Relaxed point defects in CdP2 (Pna21)

Each is one defect in a periodic cell, named by the atoms that it adds and removes. Nearby atoms may have rearranged, and its site needn't be the most stable one. Unless it was free, the lattice is the bulk crystal's, which may come from another functional.

Cd in place of one P atom (Cd17P31, charge -3), loosely relaxed in r2SCAN:
48
Lattice="0 10.8674 0 -9.9308 5.4337 0 0 5.4337 10.404" pbc="T T T"
Cd -3.464 2.252 0.017
Cd -3.474 7.591 0.072
Cd -8.405 11.487 0.192
Cd -9.701 9.249 0.673
P -0.043 9.435 0.722
P -4.938 4.276 0.833
P -4.927 9.664 0.803
P -3.825 11.24 1.807
P -8.769 13.432 1.803
P -3.808 5.795 1.894
P -8.551 7.43 1.96
Cd -1.483 4.886 2.394
Cd -6.524 8.715 2.642
Cd -1.555 10.384 2.618
Cd -6.522 14.257 2.672
P -0.091 6.981 3.296
P -5.081 12.142 3.392
P -5.02 6.73 3.509
P -0.012 12.235 3.492
P -1.184 3.027 4.307
P -1.148 8.507 4.398
P -6.177 10.579 4.399
P -6.146 16.046 4.495
Cd -8.495 11.379 5.114
Cd -3.437 13.079 5.168
Cd -3.372 7.609 5.26
Cd -8.389 16.877 5.345
P -9.898 9.316 5.897
P -9.797 14.791 5.946
P -4.888 9.685 5.97
P -4.902 15.087 6.043
P -8.732 13.191 6.937
P -3.734 5.757 7.019
P -3.792 11.261 6.982
P -8.734 18.724 7.067
Cd -1.51 10.319 7.722
Cd -1.502 15.651 7.725
Cd -6.425 8.678 7.817
Cd -6.543 14.154 7.871
P -0.108 6.805 8.431
P -5.031 12.118 8.616
P -0.019 12.325 8.623
P -4.992 17.508 8.609
P -1.318 8.359 9.31
P -6.157 10.559 9.593
P -1.226 13.851 9.581
P -6.192 16.029 9.632
Cd -8.463 11.391 10.312

Cd in place of one P atom (Cd17P31, charge +2, atomic moments summing to 0.5 μB), relaxed in r2SCAN:
48
Lattice="0 10.8674 0 -9.9308 5.4337 0 0 5.4337 10.404" pbc="T T T"
Cd -3.578 2.163 0.004
Cd -8.404 5.992 0.096
Cd -0.117 3.693 0.666
P -4.959 4.22 0.773
P -4.884 9.644 0.823
P -9.882 14.805 0.754
P -3.789 5.768 1.734
P -3.773 11.22 1.81
P -8.771 13.286 1.832
P -8.515 7.73 2.012
Cd -1.523 10.311 2.584
Cd -6.489 14.146 2.637
Cd -6.333 8.718 2.732
Cd -1.73 4.968 2.925
P -4.921 6.636 3.408
P -0.08 6.907 3.379
P -5.011 12.128 3.39
P -0.002 12.308 3.383
P -1.128 2.977 4.429
P -1.169 8.473 4.391
P -6.132 10.6 4.429
P -6.11 16.006 4.399
Cd -8.412 11.389 5.181
Cd -3.442 13.07 5.195
Cd -3.413 7.641 5.293
Cd -8.344 16.857 5.256
P -9.8 14.799 5.911
P -9.842 9.364 5.977
P -4.893 9.677 6.002
P -4.898 15.081 5.994
P -3.791 11.247 6.986
P -8.781 13.218 6.974
P -3.812 16.631 7.045
P -8.72 18.697 7.014
Cd -1.506 10.408 7.591
Cd -6.479 8.742 7.809
Cd -6.493 14.074 7.781
Cd -1.554 15.685 7.781
P -0.12 6.933 8.552
P -5.008 12.114 8.593
P -0.058 12.337 8.572
P -5.126 17.483 8.59
P -1.522 8.412 9.163
P -6.172 10.593 9.591
P -1.176 13.884 9.592
P -6.171 15.894 9.621
Cd -8.229 17.133 10.343
Cd -3.445 13.078 10.385

Cd in place of one P atom (Cd17P31, charge -2, atomic moments summing to 0.4 μB), loosely relaxed in r2SCAN:
48
Lattice="0 10.8674 0 -9.9308 5.4337 0 0 5.4337 10.404" pbc="T T T"
Cd -3.483 7.612 0.038
Cd -8.448 11.522 0.183
Cd -9.734 9.249 0.696
P -0.042 9.43 0.721
P -4.905 4.258 0.815
P -4.945 9.656 0.808
P -3.761 5.78 1.847
P -3.829 11.23 1.798
P -8.768 13.443 1.821
P -8.521 7.438 1.952
Cd -1.423 4.99 2.485
Cd -1.553 10.386 2.604
Cd -6.498 14.244 2.65
Cd -6.473 8.664 2.672
P -0.065 7.018 3.345
P -5.076 12.125 3.389
P -4.946 6.691 3.48
P -0.007 12.252 3.458
P -1.179 3.042 4.287
P -1.159 8.536 4.42
P -6.17 10.563 4.41
P -6.128 16.049 4.467
Cd -8.47 11.388 5.149
Cd -3.431 13.083 5.158
Cd -3.364 7.6 5.29
Cd -8.389 16.874 5.314
P -9.916 9.341 5.893
P -4.881 9.675 5.982
P -9.798 14.808 5.968
P -4.912 15.076 6.031
P -3.775 11.248 6.975
P -8.746 13.2 6.965
P -8.758 18.73 7.032
P -3.776 16.612 7.051
Cd -1.513 10.308 7.742
Cd -1.519 15.664 7.737
Cd -6.461 8.694 7.803
Cd -6.54 14.14 7.856
P -0.118 6.81 8.454
P -5.029 12.105 8.591
P -0.033 12.331 8.598
P -5.068 17.497 8.602
P -1.342 8.352 9.334
P -6.146 10.556 9.594
P -1.226 13.854 9.577
P -6.233 16.001 9.646
Cd -8.456 11.377 10.317
Cd -3.497 7.635 10.378

P in place of one Cd atom (Cd15P33, charge +1), loosely relaxed in r2SCAN:
48
Lattice="0 10.8674 0 -9.9308 5.4337 0 0 5.4337 10.404" pbc="T T T"
Cd -3.448 7.635 0.016
Cd -3.489 2.117 0.072
P -8.803 5.942 0.069
P -4.79 4.245 0.736
P -9.817 9.334 0.708
P -0.199 9.522 0.818
P -4.959 9.623 0.769
P -8.878 7.622 1.673
P -8.744 13.478 1.722
P -3.693 5.781 1.805
P -3.85 11.148 1.834
Cd -6.515 8.554 2.53
Cd -6.419 14.225 2.525
Cd -1.422 4.942 2.574
Cd -1.711 10.266 2.852
P -9.906 12.454 3.306
P -4.975 6.652 3.374
P -5.138 12.076 3.351
P -0.135 12.26 3.414
P -1.188 3.037 4.34
P -6.206 10.484 4.363
P -6.138 16.004 4.393
P -1.09 8.417 4.532
Cd -3.495 13.071 5.1
Cd -3.443 7.614 5.203
Cd -8.407 11.41 5.198
Cd -8.382 16.861 5.263
P -9.87 9.368 5.921
P -4.902 9.623 5.949
P -4.903 15.094 5.98
P -9.716 14.683 6.112
P -3.661 11.163 6.833
P -3.802 5.79 7.003
P -8.721 18.738 7.01
P -8.657 13.105 7.166
Cd -1.557 15.734 7.703
Cd -1.463 10.309 7.771
Cd -6.46 8.821 7.888
Cd -6.359 14.043 7.857
P -4.806 12.066 8.495
P -0.063 12.41 8.578
P -5.041 17.544 8.604
P -0.12 6.84 8.807
P -1.21 13.968 9.54
P -6.006 10.697 9.616
P -6.179 15.985 9.59
P -1.259 8.482 9.663
Cd -8.387 16.964 10.399

P in place of one Cd atom (Cd15P33, charge +3), loosely relaxed in r2SCAN:
48
Lattice="0 10.8674 0 -9.9308 5.4337 0 0 5.4337 10.404" pbc="T T T"
Cd -3.432 7.685 0.044
Cd -3.496 2.189 0.054
P -9.709 9.305 0.674
P -0.013 9.534 0.733
P -5.004 4.287 0.822
P -4.904 9.685 0.79
P -8.724 7.655 1.686
P -8.691 13.42 1.727
P -3.74 5.768 1.77
P -3.824 11.237 1.844
Cd -1.431 4.866 2.504
Cd -6.405 8.588 2.578
Cd -1.623 10.338 2.728
Cd -6.464 14.152 2.727
P -0.054 7.011 3.238
P -4.941 6.635 3.411
P -5.066 12.076 3.443
P -0.041 12.263 3.362
P -1.192 2.976 4.304
P -1.149 8.455 4.432
P -6.212 10.5 4.38
P -6.097 16.003 4.462
Cd -8.46 11.412 5.116
Cd -3.433 7.655 5.222
Cd -8.383 16.804 5.249
Cd -3.46 13.02 5.257
P -9.891 9.346 5.869
P -4.966 9.636 5.993
P -4.85 15.104 6.037
P -9.824 14.721 6.051
P -3.765 5.836 7.027
P -8.656 13.177 7.039
P -8.8 18.674 6.968
P -3.864 11.167 7.065
Cd -1.533 4.862 7.677
Cd -6.537 8.619 7.741
Cd -1.55 10.271 7.814
Cd -6.458 14.189 7.841
P -0.095 12.368 8.568
P -5.017 17.571 8.615
P -5.066 12.136 8.663
P -9.928 12.259 8.708
P -1.149 13.99 9.533
P -6.212 10.527 9.599
P -6.148 16.03 9.618
P -1.164 8.395 9.674
P -8.592 11.398 10.402
Cd -8.369 16.969 10.371

P in place of one Cd atom (Cd15P33, charge -1), loosely relaxed in r2SCAN:
48
Lattice="0 10.8674 0 -9.9308 5.4337 0 0 5.4337 10.404" pbc="T T T"
Cd -3.416 7.528 0.005
Cd -3.433 2.073 0.109
P -9.703 14.81 0.648
P -0.119 4.152 0.722
P -4.891 9.576 0.787
P -4.791 4.12 0.86
P -8.834 7.975 1.511
P -3.752 11.071 1.844
P -8.739 13.24 1.799
P -3.788 5.748 1.881
Cd -1.393 10.247 2.456
Cd -6.526 8.624 2.554
Cd -6.468 14.079 2.6
Cd -1.559 4.931 2.694
P -0.056 12.359 3.235
P -5.105 6.604 3.425
P -0.051 6.91 3.385
P -5.031 12.005 3.385
P -1.171 2.985 4.356
P -1.209 8.446 4.36
P -6.191 10.482 4.397
P -6.181 15.904 4.459
Cd -8.445 16.86 5.143
Cd -3.483 7.573 5.207
Cd -8.431 11.404 5.218
Cd -3.485 13.042 5.184
P -9.874 9.348 5.949
P -9.892 14.791 5.931
P -4.947 9.584 6.003
P -4.943 15.014 6.082
P -3.804 11.159 6.938
P -8.786 13.266 6.989
P -3.757 16.574 7.028
P -8.723 18.69 6.974
Cd -1.531 10.389 7.7
Cd -6.495 8.721 7.947
Cd -1.445 15.757 7.886
Cd -6.529 13.957 8.053
P -0.045 12.338 8.532
P -4.97 11.933 8.65
P -4.985 17.503 8.626
P -0.068 7.083 8.744
P -1.348 8.626 9.616
P -1.149 13.857 9.627
P -6.133 15.975 9.636
P -6.098 10.48 9.784
P -8.286 12.378 10.127
Cd -8.387 16.892 10.383

P in place of one Cd atom (Cd15P33, charge -3), loosely relaxed in r2SCAN:
48
Lattice="0 10.8674 0 -9.9308 5.4337 0 0 5.4337 10.404" pbc="T T T"
Cd -8.46 11.36 0.02
Cd -3.356 2.117 0.148
Cd -3.401 7.517 0.084
P -9.68 14.845 0.652
P -9.799 9.266 0.76
P -4.863 9.627 0.816
P -4.794 4.121 0.864
P -8.656 7.453 1.333
P -8.748 13.236 1.781
P -3.734 5.685 1.928
P -3.723 11.104 1.886
Cd -6.601 8.545 2.449
Cd -1.285 10.427 2.507
Cd -1.47 4.713 2.64
Cd -6.466 14.074 2.617
P -0.143 6.888 3.289
P -5.096 6.58 3.428
P -5.03 12.009 3.439
P -0.079 12.524 3.396
P -1.33 8.433 4.204
P -6.213 10.442 4.36
P -6.222 15.925 4.482
P -1.305 13.88 4.596
Cd -8.475 11.401 5.119
Cd -8.517 16.898 5.129
Cd -3.533 7.588 5.207
Cd -3.569 13.032 5.343
P -0.06 9.377 5.771
P -5.032 9.562 6.045
P -9.895 9.388 6.052
P -4.988 15.083 6.13
P -8.794 13.355 6.78
P -3.823 11.073 7.011
P -8.736 18.698 7.04
P -3.782 5.768 7.069
Cd -1.494 10.336 7.694
Cd -1.453 4.938 7.925
Cd -6.542 14.063 8.046
Cd -6.576 8.808 8.057
P -9.913 12.532 8.544
P -0.084 12.344 8.574
P -4.938 11.97 8.678
P -4.978 17.596 8.691
P -1.242 8.573 9.608
P -8.069 12.479 9.601
P -1.161 13.89 9.666
P -6.111 16.072 9.694
P -6.163 10.603 9.87

P in place of one Cd atom (Cd15P33, charge +2, atomic moments summing to 0.5 μB), loosely relaxed in r2SCAN:
48
Lattice="0 10.8674 0 -9.9308 5.4337 0 0 5.4337 10.404" pbc="T T T"
P -8.725 5.993 0.027
Cd -3.418 7.665 0.042
Cd -3.477 2.122 0.068
P -9.784 9.337 0.698
P -4.837 4.249 0.805
P -4.948 9.636 0.778
P -0.099 9.564 0.777
P -8.836 7.641 1.675
P -8.713 13.468 1.713
P -3.698 5.792 1.81
P -3.846 11.168 1.837
Cd -1.413 4.926 2.561
Cd -6.489 8.565 2.551
Cd -6.439 14.188 2.622
Cd -1.671 10.299 2.792
P -9.928 12.469 3.273
P -4.971 6.647 3.397
P -5.106 12.071 3.387
P -0.11 12.268 3.393
P -1.192 3.022 4.33
P -6.216 10.492 4.368
P -6.132 16.002 4.423
P -1.116 8.44 4.488
Cd -3.436 7.626 5.21
Cd -8.429 11.424 5.166
Cd -3.482 13.054 5.161
Cd -8.396 16.836 5.249
P -9.875 9.367 5.899
P -4.928 9.632 5.957
P -4.894 15.087 6.004
P -9.771 14.707 6.089
P -3.764 11.179 6.938
P -3.787 5.793 7.004
P -8.763 18.71 6.987
P -8.675 13.138 7.12
Cd -1.545 4.87 7.688
Cd -6.478 8.66 7.772
Cd -1.51 10.312 7.784
Cd -6.418 14.095 7.858
P -4.914 12.087 8.596
P -0.078 12.403 8.577
P -5.017 17.535 8.611
P -0.099 6.855 8.767
P -1.174 13.998 9.542
P -5.996 10.499 9.57
P -6.171 15.996 9.602
P -1.236 8.474 9.668
Cd -8.38 16.972 10.386

P in place of one Cd atom (Cd15P33, charge -2, atomic moments summing to 0.5 μB), loosely relaxed in r2SCAN:
48
Lattice="0 10.8674 0 -9.9308 5.4337 0 0 5.4337 10.404" pbc="T T T"
Cd -8.433 11.403 0.008
Cd -3.401 2.115 0.132
Cd -3.404 7.53 0.06
P -9.87 9.363 0.739
P -9.69 14.839 0.659
P -4.874 9.614 0.803
P -4.806 4.136 0.866
P -8.704 7.623 1.395
P -8.744 13.243 1.792
P -3.742 5.71 1.907
P -3.743 11.104 1.87
Cd -6.557 8.567 2.491
Cd -1.349 10.344 2.489
Cd -1.489 4.783 2.636
Cd -6.469 14.084 2.619
P -0.11 6.898 3.325
P -0.051 12.412 3.345
P -5.072 6.594 3.432
P -5.044 12.006 3.423
P -1.271 8.443 4.284
P -6.215 10.45 4.374
P -1.242 13.846 4.479
P -6.187 15.927 4.477
Cd -3.504 7.59 5.222
Cd -8.468 11.389 5.151
Cd -8.467 16.879 5.16
Cd -3.533 13.035 5.275
P -0.014 9.378 5.847
P -9.898 9.361 6.005
P -5.006 9.574 6.034
P -4.959 15.06 6.113
P -8.791 13.305 6.863
P -3.833 11.118 6.991
P -8.737 18.696 7.021
P -3.772 5.752 7.063
Cd -1.521 10.362 7.709
Cd -1.457 15.774 7.906
Cd -6.558 8.791 8.019
Cd -6.535 14.027 8.031
P -0.035 7.085 8.605
P -0.075 12.345 8.566
P -4.959 11.974 8.678
P -4.993 17.567 8.665
P -1.294 8.596 9.614
P -8.128 12.441 9.708
P -1.154 13.885 9.659
P -6.126 16.033 9.665
P -6.164 10.582 9.85

One Cd vacancy (Cd31P64, charge -2), relaxed in r2SCAN:
95
Lattice="-9.9308 0 10.404 9.9308 0 10.404 -9.9308 10.8674 0" pbc="T T T"
P -3.775 5.759 1.802
P -8.765 7.843 1.782
Cd -11.311 10.342 2.48
Cd -6.496 8.712 2.551
P -0.041 1.533 3.344
P -5.042 6.66 3.371
P -1.184 3.046 4.408
P -6.158 5.109 4.405
P -11.13 8.487 4.362
P -6.152 10.544 4.397
Cd 1.496 0.55 5.158
Cd -3.437 2.163 5.211
Cd -8.442 5.958 5.198
Cd -3.459 7.601 5.204
P 0.061 3.952 5.987
P -4.911 4.198 5.98
P -9.877 9.373 5.958
P -4.9 9.645 5.979
P -3.783 0.317 6.997
P 6.164 0.31 7.011
P -8.775 2.373 7.046
P 1.193 2.398 6.996
P -3.789 5.74 7
P -8.749 7.831 6.992
Cd -6.49 3.211 7.816
Cd 3.462 3.268 7.809
Cd -11.458 4.849 7.82
Cd -1.512 4.897 7.817
Cd -6.474 8.689 7.8
Cd -11.451 10.313 7.786
P -5.029 1.209 8.596
P 4.906 1.224 8.581
P -0.06 1.488 8.57
P -5.039 6.644 8.583
P -9.997 6.919 8.568
P -0.073 6.931 8.58
P -11.08 2.997 9.58
P -1.191 3.025 9.602
P -6.163 5.099 9.608
P 3.783 5.12 9.611
P -11.12 8.462 9.593
P -1.179 8.483 9.622
P -6.152 10.546 9.604
P -16.207 10.705 9.721
Cd 1.508 0.541 10.405
Cd -3.476 2.166 10.406
Cd 6.528 2.158 10.402
Cd -8.454 5.922 10.415
Cd 1.511 5.998 10.413
Cd -13.414 7.634 10.411
Cd -3.43 7.597 10.393
P 0.205 9.432 11.06
P -14.858 9.669 11.139
P -9.872 3.906 11.209
P 0.062 3.937 11.175
P -4.912 4.207 11.192
P 5.049 4.208 11.176
P -9.876 9.37 11.179
P -4.891 9.642 11.177
P -8.736 2.303 12.116
P -3.791 0.313 12.207
P 6.18 0.299 12.206
P 1.19 2.397 12.209
P -3.786 5.753 12.201
P -8.741 7.826 12.2
Cd -6.569 3.257 12.977
Cd 3.474 3.255 13.005
Cd -11.436 4.874 12.998
Cd -1.515 4.894 13.011
Cd -6.472 8.701 13.007
Cd -11.462 10.319 13.009
P -5.041 1.233 13.778
P 4.919 1.209 13.778
P -0.059 1.484 13.784
P -5.032 6.654 13.784
P -9.99 6.928 13.785
P -0.068 6.928 13.778
P -1.191 3.03 14.799
P -6.15 5.103 14.806
P -11.114 8.472 14.81
P -6.15 10.545 14.818
Cd 1.516 0.559 15.644
Cd -3.463 2.161 15.609
Cd -8.406 5.994 15.625
Cd -3.458 7.633 15.612
P 0.053 3.923 16.387
P -4.89 4.224 16.387
P -9.874 9.379 16.394
P -4.927 9.634 16.417
P -3.786 5.778 17.419
P -8.737 7.845 17.423
Cd -11.382 10.401 18.274
Cd -6.538 8.847 18.352
P -5.066 6.689 18.977
P 0.067 1.438 19.11
